Relaxed structures: I41md NbAs(103) on Fm-3m Rh(111)

2 cells of NbAs(103) on 9 of Rh(111), with [010] along [2-31]; the film is strained by +3.8% and +0.1% in the plane and −1.2% along its normal. The learned potential PET-MAD placed the film on the substrate, for up to three pairs of terminations. DFT then relaxed up to 6 Å on each side of the interface, with the rest of the substrate held and the rest of the film rigid, and the same atoms of each slab alone.

The interface (20 As, 20 Nb and 54 Rh atoms), relaxed in r2SCAN+rVV10:
94
Lattice="-1.3416 6.971 0 -8.0494 0 0 0 0 38.4" pbc="T T F"
Rh -6.706 0.774 7.387
Rh -4.022 0.774 7.387
Rh -1.339 0.774 7.387
Rh -8.047 3.098 7.387
Rh -5.364 3.098 7.387
Rh -2.681 3.098 7.387
Rh -6.706 5.421 7.387
Rh -4.022 5.421 7.387
Rh -1.339 5.421 7.387
Rh -8.049 1.547 9.526
Rh -5.365 1.547 9.526
Rh -2.682 1.547 9.526
Rh -6.707 3.87 9.526
Rh -4.024 3.87 9.526
Rh -1.341 3.87 9.526
Rh -8.049 6.194 9.526
Rh -5.365 6.194 9.526
Rh -2.682 6.194 9.526
Rh -8.043 0.005 11.689
Rh -5.36 0.005 11.689
Rh -2.677 0.005 11.689
Rh -6.702 2.328 11.689
Rh -4.019 2.328 11.689
Rh -1.336 2.328 11.689
Rh -8.043 4.652 11.689
Rh -5.36 4.652 11.689
Rh -2.677 4.652 11.689
Rh -6.7 0.776 13.877
Rh -4.005 0.769 13.883
Rh -1.336 0.778 13.88
Rh -8.039 3.101 13.88
Rh -5.358 3.091 13.874
Rh -2.676 3.091 13.89
Rh -6.689 5.416 13.877
Rh -4.023 5.408 13.88
Rh -1.336 5.414 13.865
Rh -8.03 1.587 16.046
Rh -5.349 1.551 16.048
Rh -8.027 6.196 16.009
Rh -2.694 6.211 16.012
Rh -2.682 1.559 16.111
Rh -6.697 3.893 16.073
Rh -4.037 3.868 16.051
Rh -1.336 3.883 16.055
Rh -5.349 6.21 16.084
Rh -8.026 0 18.107
Rh -2.744 4.707 18.168
Rh -5.403 0.021 18.266
Rh -6.683 2.337 18.265
Rh -4.05 2.355 18.341
Rh -1.348 2.374 18.332
Rh -8.02 4.68 18.285
Rh -5.364 4.686 18.318
Rh -2.702 0.025 18.381
As -1.571 4.226 20.149
As -0.935 0.701 20.167
As -4.275 0.031 20.385
As -4.992 3.435 20.365
Nb -7.579 2.832 20.571
Nb -8.222 6.337 20.553
Nb -2.818 2.139 21.141
Nb -3.523 5.573 21.114
As -6.739 1.204 22.465
As -7.409 4.695 22.465
As -2.044 0.477 23.042
Nb -5.258 3.33 23.029
As -2.711 3.969 23.049
Nb -5.931 6.816 23.018
Nb -0.528 2.62 23.686
Nb -1.194 6.112 23.679
As -4.498 1.683 24.972
As -5.169 5.169 24.972
Nb -2.337 0.349 25.62
As -7.817 0.97 25.581
Nb -3.008 3.834 25.62
As -8.487 4.455 25.581
Nb -6.311 3.116 26.226
Nb -6.982 6.601 26.226
As -2.284 2.172 27.535
As -2.955 5.658 27.535
As -5.538 1.476 28.086
As -6.209 4.961 28.086
Nb -8.165 0.824 28.214
Nb -8.836 4.31 28.214
Nb -3.36 0.14 28.908
Nb -4.031 3.625 28.908
As -7.918 2.686 30.189
As -8.588 6.171 30.189
Nb -5.841 1.298 30.526
Nb -6.511 4.783 30.526
Nb -1.266 0.589 30.764
Nb -1.937 4.074 30.764
As -3.472 1.959 31.042
As -4.143 5.444 31.042

The strained slab of I41md NbAs(103) alone (20 As and 20 Nb atoms), relaxed in r2SCAN+rVV10:
40
Lattice="-1.3416 6.971 0 -8.0494 0 0 0 0 25.6" pbc="T T F"
As -0.853 0.724 7.219
As -1.524 4.209 7.219
As -5.009 3.469 7.756
As -5.679 6.955 7.756
Nb -7.575 2.812 8.012
Nb -8.246 6.297 8.012
Nb -2.805 2.121 8.403
Nb -3.476 5.606 8.403
As -6.73 1.185 9.827
As -7.401 4.671 9.827
As -2.019 0.475 10.328
As -2.69 3.961 10.328
Nb -5.24 3.321 10.382
Nb -5.911 6.807 10.382
Nb -0.517 2.613 10.998
Nb -1.188 6.099 10.998
As -4.482 1.672 12.295
As -5.153 5.158 12.295
Nb -2.321 0.338 12.942
As -7.801 0.959 12.903
Nb -2.992 3.824 12.942
As -8.471 4.445 12.903
Nb -6.295 3.105 13.548
Nb -6.966 6.59 13.548
As -2.268 2.161 14.857
As -2.938 5.647 14.857
As -5.522 1.465 15.408
As -6.193 4.95 15.408
Nb -8.149 0.814 15.536
Nb -8.82 4.299 15.536
Nb -3.344 0.129 16.23
Nb -4.015 3.615 16.23
As -7.902 2.675 17.512
As -8.572 6.16 17.512
Nb -5.824 1.287 17.848
Nb -6.495 4.772 17.848
Nb -1.25 0.578 18.086
Nb -1.921 4.063 18.086
As -3.456 1.948 18.364
As -4.127 5.433 18.364
